Relaxed structures from a DFT study of CH2CHCH(CH2)O adsorbed on Ir(111)

They can include metastable forms and reference structures, such as a clean host or a free molecule. Learned potentials proposed many of the starting structures, and made any amorphous part.

A slab (C4H6Ir96O), relaxed in rev-vdW-DF2 with the first 64 atoms held:
107
Lattice="10.9144 0 0 -5.4572 9.4522 0 0 0 27.5" pbc="T T F"
Ir 1.364 0.788 6
Ir 4.093 0.788 6
Ir 6.822 0.788 6
Ir 9.55 0.788 6
Ir 0 3.151 6
Ir 2.729 3.151 6
Ir 5.457 3.151 6
Ir 8.186 3.151 6
Ir -1.364 5.514 6
Ir 1.364 5.514 6
Ir 4.093 5.514 6
Ir 6.822 5.514 6
Ir -2.729 7.877 6
Ir 0 7.877 6
Ir 2.729 7.877 6
Ir 5.457 7.877 6
Ir 0 0 8.228
Ir 2.729 0 8.228
Ir 5.457 0 8.228
Ir 8.186 0 8.228
Ir -1.364 2.363 8.228
Ir 1.364 2.363 8.228
Ir 4.093 2.363 8.228
Ir 6.822 2.363 8.228
Ir -2.729 4.726 8.228
Ir 0 4.726 8.228
Ir 2.729 4.726 8.228
Ir 5.457 4.726 8.228
Ir -4.093 7.089 8.228
Ir -1.364 7.089 8.228
Ir 1.364 7.089 8.228
Ir 4.093 7.089 8.228
Ir 0 1.575 10.456
Ir 2.729 1.575 10.456
Ir 5.457 1.575 10.456
Ir 8.186 1.575 10.456
Ir -1.364 3.938 10.456
Ir 1.364 3.938 10.456
Ir 4.093 3.938 10.456
Ir 6.822 3.938 10.456
Ir -2.729 6.301 10.456
Ir 0 6.301 10.456
Ir 2.729 6.301 10.456
Ir 5.457 6.301 10.456
Ir -4.093 8.665 10.456
Ir -1.364 8.665 10.456
Ir 1.364 8.665 10.456
Ir 4.093 8.665 10.456
Ir 1.364 0.788 12.684
Ir 4.093 0.788 12.684
Ir 6.822 0.788 12.684
Ir 9.55 0.788 12.684
Ir 0 3.151 12.684
Ir 2.729 3.151 12.684
Ir 5.457 3.151 12.684
Ir 8.186 3.151 12.684
Ir -1.364 5.514 12.684
Ir 1.364 5.514 12.684
Ir 4.093 5.514 12.684
Ir 6.822 5.514 12.684
Ir -2.729 7.877 12.684
Ir 0 7.877 12.684
Ir 2.729 7.877 12.684
Ir 5.457 7.877 12.684
Ir 2.725 0.004 14.895
Ir 5.455 -0.001 14.893
Ir -1.352 2.362 14.892
Ir 1.377 2.374 14.908
Ir 4.096 2.375 14.903
Ir 6.823 2.363 14.893
Ir -2.724 4.725 14.898
Ir 0.025 4.717 14.914
Ir 5.455 4.726 14.916
Ir -1.361 7.081 14.899
Ir 1.384 7.071 14.922
Ir 4.092 7.061 14.948
Ir 6.809 7.074 14.906
Ir -5.451 9.443 14.894
Ir 2.735 9.441 14.896
Ir 2.739 4.723 14.95
Ir 2.741 1.546 17.071
Ir 0.005 1.569 17.077
Ir 5.466 1.567 17.075
Ir 8.203 1.561 17.077
Ir -1.359 3.925 17.076
Ir 6.87 3.903 17.065
Ir -2.721 6.298 17.075
Ir -0.037 6.308 17.068
Ir 2.701 6.349 17.133
Ir -4.09 8.663 17.077
Ir -1.364 8.659 17.075
Ir 1.353 8.694 17.068
Ir 4.11 8.689 17.078
Ir 1.367 3.912 17.188
Ir 4.124 3.925 17.157
Ir 5.488 6.276 17.188
O 2.537 6.28 19.095
C 4.188 4.528 19.208
C 5.211 5.626 19.224
C 1.672 4.022 19.283
C 2.794 4.996 19.637
H 6.189 5.303 19.602
H 1.902 3.018 19.674
H 0.722 4.363 19.725
H 4.868 6.545 19.724
H 4.497 3.621 19.752
H 2.805 5.145 20.742

A slab (C4H6Ir96O), relaxed in rev-vdW-DF2 with the first 64 atoms held:
107
Lattice="10.9144 0 0 -5.4572 9.4522 0 0 0 27.5" pbc="T T F"
Ir 1.364 0.788 6
Ir 4.093 0.788 6
Ir 6.822 0.788 6
Ir 9.55 0.788 6
Ir 0 3.151 6
Ir 2.729 3.151 6
Ir 5.457 3.151 6
Ir 8.186 3.151 6
Ir -1.364 5.514 6
Ir 1.364 5.514 6
Ir 4.093 5.514 6
Ir 6.822 5.514 6
Ir -2.729 7.877 6
Ir 0 7.877 6
Ir 2.729 7.877 6
Ir 5.457 7.877 6
Ir 0 0 8.228
Ir 2.729 0 8.228
Ir 5.457 0 8.228
Ir 8.186 0 8.228
Ir -1.364 2.363 8.228
Ir 1.364 2.363 8.228
Ir 4.093 2.363 8.228
Ir 6.822 2.363 8.228
Ir -2.729 4.726 8.228
Ir 0 4.726 8.228
Ir 2.729 4.726 8.228
Ir 5.457 4.726 8.228
Ir -4.093 7.089 8.228
Ir -1.364 7.089 8.228
Ir 1.364 7.089 8.228
Ir 4.093 7.089 8.228
Ir 0 1.575 10.456
Ir 2.729 1.575 10.456
Ir 5.457 1.575 10.456
Ir 8.186 1.575 10.456
Ir -1.364 3.938 10.456
Ir 1.364 3.938 10.456
Ir 4.093 3.938 10.456
Ir 6.822 3.938 10.456
Ir -2.729 6.301 10.456
Ir 0 6.301 10.456
Ir 2.729 6.301 10.456
Ir 5.457 6.301 10.456
Ir -4.093 8.665 10.456
Ir -1.364 8.665 10.456
Ir 1.364 8.665 10.456
Ir 4.093 8.665 10.456
Ir 1.364 0.788 12.684
Ir 4.093 0.788 12.684
Ir 6.822 0.788 12.684
Ir 9.55 0.788 12.684
Ir 0 3.151 12.684
Ir 2.729 3.151 12.684
Ir 5.457 3.151 12.684
Ir 8.186 3.151 12.684
Ir -1.364 5.514 12.684
Ir 1.364 5.514 12.684
Ir 4.093 5.514 12.684
Ir 6.822 5.514 12.684
Ir -2.729 7.877 12.684
Ir 0 7.877 12.684
Ir 2.729 7.877 12.684
Ir 5.457 7.877 12.684
Ir 2.743 0.011 14.907
Ir 5.461 0.028 14.933
Ir 1.383 2.356 14.908
Ir 6.813 2.356 14.896
Ir 9.548 2.359 14.902
Ir 0.014 4.723 14.892
Ir 2.756 4.7 14.934
Ir 5.437 4.699 14.931
Ir 8.174 4.721 14.894
Ir -4.089 7.088 14.892
Ir -1.361 7.102 14.891
Ir 1.365 7.089 14.895
Ir 4.096 7.082 14.893
Ir -5.448 9.45 14.888
Ir 2.727 9.451 14.889
Ir 4.103 2.353 14.964
Ir -0.016 1.562 17.065
Ir 8.228 1.561 17.062
Ir -1.353 3.941 17.074
Ir 1.325 3.955 17.063
Ir 6.87 3.956 17.055
Ir -2.718 6.3 17.077
Ir -0.002 6.302 17.076
Ir 2.731 6.319 17.075
Ir 5.472 6.316 17.074
Ir -4.092 8.647 17.072
Ir -1.362 8.638 17.071
Ir 1.387 8.635 17.077
Ir 4.107 8.65 17.079
Ir 2.68 1.558 17.16
Ir 4.089 3.958 17.171
Ir 5.505 1.545 17.291
O 4.059 3.793 19.149
C 2.584 1.847 19.253
C 6.361 2.084 19.271
C 5.042 1.575 19.395
H 6.505 3.164 19.421
H 1.724 2.476 19.531
H 7.218 1.465 19.551
H 2.461 0.863 19.733
C 3.88 2.505 19.701
H 4.909 0.555 19.774
H 3.852 2.665 20.804

A slab (C4H6Ir96O), relaxed in rev-vdW-DF2 with the first 64 atoms held:
107
Lattice="10.9144 0 0 -5.4572 9.4522 0 0 0 27.5" pbc="T T F"
Ir 1.364 0.788 6
Ir 4.093 0.788 6
Ir 6.822 0.788 6
Ir 9.55 0.788 6
Ir 0 3.151 6
Ir 2.729 3.151 6
Ir 5.457 3.151 6
Ir 8.186 3.151 6
Ir -1.364 5.514 6
Ir 1.364 5.514 6
Ir 4.093 5.514 6
Ir 6.822 5.514 6
Ir -2.729 7.877 6
Ir 0 7.877 6
Ir 2.729 7.877 6
Ir 5.457 7.877 6
Ir 0 0 8.228
Ir 2.729 0 8.228
Ir 5.457 0 8.228
Ir 8.186 0 8.228
Ir -1.364 2.363 8.228
Ir 1.364 2.363 8.228
Ir 4.093 2.363 8.228
Ir 6.822 2.363 8.228
Ir -2.729 4.726 8.228
Ir 0 4.726 8.228
Ir 2.729 4.726 8.228
Ir 5.457 4.726 8.228
Ir -4.093 7.089 8.228
Ir -1.364 7.089 8.228
Ir 1.364 7.089 8.228
Ir 4.093 7.089 8.228
Ir 0 1.575 10.456
Ir 2.729 1.575 10.456
Ir 5.457 1.575 10.456
Ir 8.186 1.575 10.456
Ir -1.364 3.938 10.456
Ir 1.364 3.938 10.456
Ir 4.093 3.938 10.456
Ir 6.822 3.938 10.456
Ir -2.729 6.301 10.456
Ir 0 6.301 10.456
Ir 2.729 6.301 10.456
Ir 5.457 6.301 10.456
Ir -4.093 8.665 10.456
Ir -1.364 8.665 10.456
Ir 1.364 8.665 10.456
Ir 4.093 8.665 10.456
Ir 1.364 0.788 12.684
Ir 4.093 0.788 12.684
Ir 6.822 0.788 12.684
Ir 9.55 0.788 12.684
Ir 0 3.151 12.684
Ir 2.729 3.151 12.684
Ir 5.457 3.151 12.684
Ir 8.186 3.151 12.684
Ir -1.364 5.514 12.684
Ir 1.364 5.514 12.684
Ir 4.093 5.514 12.684
Ir 6.822 5.514 12.684
Ir -2.729 7.877 12.684
Ir 0 7.877 12.684
Ir 2.729 7.877 12.684
Ir 5.457 7.877 12.684
Ir 5.455 0 14.916
Ir 8.19 -0.001 14.898
Ir 1.384 2.345 14.922
Ir 4.092 2.335 14.948
Ir 6.809 2.348 14.906
Ir -1.361 2.355 14.899
Ir -0.003 4.725 14.893
Ir 2.735 4.715 14.896
Ir 5.463 4.717 14.894
Ir 8.182 4.73 14.895
Ir -4.081 7.1 14.908
Ir -1.362 7.101 14.903
Ir 1.365 7.089 14.893
Ir 4.105 7.088 14.892
Ir -5.433 9.443 14.914
Ir -2.718 9.449 14.95
Ir -0.038 1.582 17.067
Ir 2.7 1.623 17.132
Ir 8.193 1.572 17.075
Ir -1.364 3.934 17.075
Ir 6.824 3.937 17.077
Ir 1.353 3.969 17.067
Ir 4.11 3.963 17.078
Ir -2.716 6.272 17.07
Ir 0.009 6.293 17.075
Ir 2.745 6.288 17.077
Ir 5.461 6.295 17.077
Ir 1.412 8.629 17.065
Ir 4.097 8.652 17.076
Ir 5.488 1.55 17.188
Ir -4.09 8.639 17.188
Ir -1.333 8.651 17.157
O 2.534 1.554 19.095
C 5.208 0.902 19.225
C -1.271 9.256 19.208
C -3.788 8.749 19.283
C 2.791 0.27 19.636
H 6.187 0.581 19.604
H 4.863 1.821 19.724
H -3.557 7.744 19.674
H -4.737 9.089 19.725
H -0.962 8.348 19.752
H 2.803 0.419 20.742
